Computed properties of TaV2Ti2Si10 (I4/mmm)

TaV2Ti2Si10 was modelled from TaV2W2Si10 (I4/mmm; itself a constructed crystal) by replacing W by Ti.

We optimised the atoms and lattice with plane-wave r2SCAN in VASP, keeping the symmetry. We then ran optPBE-vdW (VASP) on the result. For comparison we relaxed it with PBEsol (VASP) and the machine-learned potential MACE-MPA-0.

Computing times, on virtual CPUs of a shared Intel Xeon server
Method | k-points | One run
r2SCAN (VASP) | 9×9×9 | 4 min on 8 CPUs
PBEsol (VASP) | 9×9×9 | 2.3 min on 8 CPUs
optPBE-vdW (VASP) | 9×9×9 | 9 min on 2 CPUs
MACE-MPA-0 | n/a | under 1 s on 1 CPU
One run is the wall time to compute the 15-atom cell from scratch, at fixed geometry with those k-points, plus any analysis of its bands, orbitals and charges, which differs between methods.

optPBE-vdW is a nonlocal van der Waals functional whose exchange was fitted to molecular dimers. The density of states is a broadened average over interpolated bands, and can be 20% or more from the value at the Fermi level itself.

data_TaV2Ti2Si10
_symmetry_space_group_name_H-M 'I4/mmm'
_symmetry_Int_Tables_number 139
_cell_length_a 3.17
_cell_length_b 3.17
_cell_length_c 40.539
_cell_angle_alpha 90
_cell_angle_beta 90
_cell_angle_gamma 90
loop_
_atom_site_label
_atom_site_fract_x
_atom_site_fract_y
_atom_site_fract_z
Si1 0 0 0.068
Si2 0 0 0.1298
Si3 0 0 0.2654
Si4 0 0 0.3385
Si5 0 0 0.4642
V1 0 0 0.4014
Ta1 0 0 0
Ti1 0 0 0.1981

Property | Method and value
Formation energy (eV/atom) | r2SCAN gives −0.344, PBEsol gives −0.493, MACE-MPA-0 gives −0.409
Volume per atom (Å³) | r2SCAN gives 13.58, PBEsol gives 13.47, MACE-MPA-0 gives 13.39
Bulk modulus (GPa) | MACE-MPA-0 gives 170
Density of states within 0.4 eV of E_F (states/eV per atom) | r2SCAN gives 0.46, PBEsol gives 0.52, optPBE-vdW gives 0.53

It has no band gap in r2SCAN, and the states at the Fermi level are mainly Ti d and V d.

At 0 K, MACE-MPA-0 finds no imaginary vibration in a supercell of 60 atoms.